Relaxed crystal structures

Mg24Zn7RuO32 (Pm-3m), relaxed in r2SCAN:
{"group": "Pm-3m", "cell": {"a": 8.45}, "sites": [["Ru", "1a", 0, 0, 0], ["Zn", "3d", 0.5, 0, 0], ["Zn", "3c", 0, 0.5, 0.5], ["Zn", "1b", 0.5, 0.5, 0.5], ["Mg", "12i", 0, 0.2498, 0.2498], ["Mg", "12j", 0.5, 0.2499, 0.2499], ["O", "6e", 0.2546, 0, 0], ["O", "6f", 0.2501, 0.5, 0.5], ["O", "12h", 0.25, 0.5, 0], ["O", "8g", 0.2497, 0.2497, 0.2497]]}

Mg31Zn8RuO40 (P4/m), relaxed in r2SCAN:
{"group": "P4/m", "cell": {"a": 9.443, "c": 8.441}, "sites": [["Ru", "1a", 0, 0, 0], ["Mg", "1b", 0, 0, 0.5], ["Zn", "4j", 0.4021, 0.7992, 0], ["Zn", "4k", 0.3985, 0.8007, 0.5], ["Mg", "4j", 0.2995, 0.0998, 0], ["Mg", "4k", 0.3001, 0.1, 0.5], ["Mg", "1c", 0.5, 0.5, 0], ["Mg", "1d", 0.5, 0.5, 0.5], ["Mg", "8l", 0.1999, 0.9001, 0.2493], ["Mg", "8l", 0.3999, 0.3, 0.2504], ["Mg", "4i", 0, 0.5, 0.2499], ["O", "4j", 0.2039, 0.898, 0], ["O", "4k", 0.1977, 0.9012, 0.5], ["O", "4j", 0.3999, 0.3003, 0], ["O", "4k", 0.3998, 0.2998, 0.5], ["O", "2e", 0, 0.5, 0], ["O", "2f", 0, 0.5, 0.5], ["O", "2g", 0, 0, 0.2562], ["O", "2h", 0.5, 0.5, 0.2501], ["O", "8l", 0.4001, 0.8, 0.2502], ["O", "8l", 0.2999, 0.1, 0.2496]]}

Mg31Zn8RuO40 (P4/m), relaxed in r2SCAN:
{"group": "P4/m", "cell": {"a": 13.349, "c": 4.227}, "sites": [["Ru", "1a", 0, 0, 0], ["Zn", "4j", 0.3015, 0.8997, 0], ["Zn", "4j", 0.4, 0.2011, 0], ["Mg", "1c", 0.5, 0.5, 0], ["Mg", "4j", 0.1997, 0.0999, 0], ["Mg", "2e", 0, 0.5, 0], ["Mg", "4j", 0.3, 0.4001, 0], ["Mg", "4k", 0.1499, 0.9501, 0.5], ["Mg", "4k", 0.3499, 0.0502, 0.5], ["Mg", "4k", 0.2497, 0.2501, 0.5], ["Mg", "4k", 0.4503, 0.8499, 0.5], ["Mg", "4k", 0.4499, 0.3501, 0.5], ["O", "4j", 0.153, 0.949, 0], ["O", "4j", 0.3502, 0.0502, 0], ["O", "4j", 0.2501, 0.2502, 0], ["O", "4j", 0.4505, 0.8497, 0], ["O", "4j", 0.4506, 0.3521, 0], ["O", "1b", 0, 0, 0.5], ["O", "4k", 0.3005, 0.9, 0.5], ["O", "4k", 0.3999, 0.2004, 0.5], ["O", "1d", 0.5, 0.5, 0.5], ["O", "4k", 0.1997, 0.1, 0.5], ["O", "2f", 0, 0.5, 0.5], ["O", "4k", 0.2997, 0.4, 0.5]]}

Mg31Zn8GeO40 (P4/m), relaxed in r2SCAN:
{"group": "P4/m", "cell": {"a": 9.47, "c": 8.482}, "sites": [["Ge", "1a", 0, 0, 0], ["Mg", "1b", 0, 0, 0.5], ["Zn", "4j", 0.4023, 0.7983, 0], ["Zn", "4k", 0.3995, 0.8001, 0.5], ["Mg", "4j", 0.3031, 0.1007, 0], ["Mg", "4k", 0.3006, 0.1002, 0.5], ["Mg", "1c", 0.5, 0.5, 0], ["Mg", "1d", 0.5, 0.5, 0.5], ["Mg", "8l", 0.2022, 0.8987, 0.2522], ["Mg", "8l", 0.4003, 0.3004, 0.2509], ["Mg", "4i", 0, 0.5, 0.2502], ["O", "4j", 0.2091, 0.8947, 0], ["O", "4k", 0.1988, 0.9006, 0.5], ["O", "4j", 0.4023, 0.2999, 0], ["O", "4k", 0.3998, 0.2999, 0.5], ["O", "2e", 0, 0.5, 0], ["O", "2f", 0, 0.5, 0.5], ["O", "2g", 0, 0, 0.2625], ["O", "2h", 0.5, 0.5, 0.2503], ["O", "8l", 0.4007, 0.7994, 0.252], ["O", "8l", 0.2999, 0.0999, 0.2494]]}

Mg31Zn8RuO40 (P4/mmm), relaxed in r2SCAN:
{"group": "P4/mmm", "cell": {"a": 5.97, "c": 21.121}, "sites": [["Ru", "1a", 0, 0, 0], ["Mg", "1c", 0.5, 0.5, 0], ["Mg", "2f", 0, 0.5, 0], ["Mg", "8r", 0.2495, 0.2495, 0.0999], ["Zn", "2g", 0, 0, 0.201], ["Zn", "2h", 0.5, 0.5, 0.1992], ["Mg", "4i", 0, 0.5, 0.2], ["Mg", "8r", 0.2504, 0.2504, 0.3], ["Zn", "2g", 0, 0, 0.4001], ["Zn", "2h", 0.5, 0.5, 0.4], ["Mg", "4i", 0, 0.5, 0.4], ["Mg", "4k", 0.25, 0.25, 0.5], ["O", "4j", 0.2561, 0.2561, 0], ["O", "2g", 0, 0, 0.1019], ["O", "2h", 0.5, 0.5, 0.0989], ["O", "4i", 0, 0.5, 0.1], ["O", "8r", 0.2501, 0.2501, 0.2], ["O", "2g", 0, 0, 0.3001], ["O", "2h", 0.5, 0.5, 0.3], ["O", "4i", 0, 0.5, 0.3], ["O", "8r", 0.25, 0.25, 0.4], ["O", "1b", 0, 0, 0.5], ["O", "1d", 0.5, 0.5, 0.5], ["O", "2e", 0, 0.5, 0.5]]}

Mg7Zn4RuF24 (Pmmm), relaxed in r2SCAN:
{"group": "Pmmm", "cell": {"a": 6.603, "b": 6.615, "c": 9.273}, "sites": [["Ru", "1a", 0, 0, 0], ["Mg", "1f", 0.5, 0.5, 0], ["Zn", "2q", 0, 0, 0.3358], ["Zn", "2t", 0.5, 0.5, 0.3324], ["Mg", "2s", 0.5, 0, 0.1683], ["Mg", "2r", 0, 0.5, 0.1655], ["Mg", "1d", 0.5, 0, 0.5], ["Mg", "1g", 0, 0.5, 0.5], ["F", "2i", 0.3139, 0, 0], ["F", "2k", 0.196, 0.5, 0], ["F", "4w", 0.3069, 0, 0.3338], ["F", "4x", 0.1936, 0.5, 0.3333], ["F", "4u", 0, 0.2032, 0.1728], ["F", "4v", 0.5, 0.3017, 0.1633], ["F", "2n", 0, 0.2013, 0.5], ["F", "2p", 0.5, 0.2999, 0.5]]}

Mg10Zn5RuF32 (Pmmm), relaxed in r2SCAN:
{"group": "Pmmm", "cell": {"a": 13.176, "b": 13.224, "c": 3.083}, "sites": [["Ru", "1a", 0, 0, 0], ["Mg", "1b", 0.5, 0, 0], ["Mg", "1e", 0, 0.5, 0], ["Zn", "1f", 0.5, 0.5, 0], ["Zn", "4y", 0.25, 0.2502, 0], ["Mg", "2j", 0.2537, 0, 0.5], ["Mg", "2l", 0.249, 0.5, 0.5], ["Mg", "2n", 0, 0.2552, 0.5], ["Mg", "2p", 0.5, 0.2484, 0.5], ["F", "2i", 0.1587, 0, 0], ["F", "2i", 0.3505, 0, 0], ["F", "2k", 0.1511, 0.5, 0], ["F", "2k", 0.3461, 0.5, 0], ["F", "4y", 0.0968, 0.2538, 0], ["F", "4y", 0.4034, 0.2487, 0], ["F", "4z", 0.2507, 0.1499, 0.5], ["F", "4z", 0.2502, 0.3505, 0.5], ["F", "2n", 0, 0.1065, 0.5], ["F", "2n", 0, 0.4037, 0.5], ["F", "2p", 0.5, 0.0977, 0.5], ["F", "2p", 0.5, 0.3992, 0.5]]}

Mg31Zn8RuO40 (Cmmm), relaxed in r2SCAN:
{"group": "Cmmm", "cell": {"a": 8.446, "b": 8.441, "c": 21.113}, "sites": [["Ru", "2a", 0, 0, 0], ["Mg", "2b", 0.5, 0, 0], ["Mg", "4e", 0.25, 0.25, 0], ["O", "4g", 0.2559, 0, 0], ["O", "4i", 0, 0.2566, 0], ["Zn", "8o", 0.251, 0, 0.1006], ["Mg", "8n", 0, 0.249, 0.1], ["O", "4k", 0, 0, 0.1028], ["O", "4l", 0, 0.5, 0.1007], ["O", "8m", 0.25, 0.25, 0.1], ["Mg", "4k", 0, 0, 0.2013], ["Mg", "4l", 0, 0.5, 0.2005], ["Mg", "8m", 0.25, 0.25, 0.2005], ["O", "8o", 0.25, 0, 0.2008], ["O", "8n", 0, 0.2501, 0.2006], ["Zn", "8o", 0.2502, 0, 0.3011], ["Mg", "8n", 0, 0.2502, 0.3004], ["O", "4k", 0, 0, 0.3007], ["O", "4l", 0, 0.5, 0.3006], ["O", "8m", 0.25, 0.25, 0.3006], ["Mg", "4k", 0, 0, 0.4002], ["Mg", "4l", 0, 0.5, 0.4003], ["Mg", "8m", 0.25, 0.25, 0.4002], ["O", "8o", 0.25, 0, 0.4017], ["O", "8n", 0, 0.25, 0.4], ["Mg", "4h", 0.25, 0, 0.5], ["Mg", "4j", 0, 0.25, 0.5], ["O", "2d", 0, 0, 0.5], ["O", "2c", 0.5, 0, 0.5], ["O", "4f", 0.25, 0.25, 0.5]]}
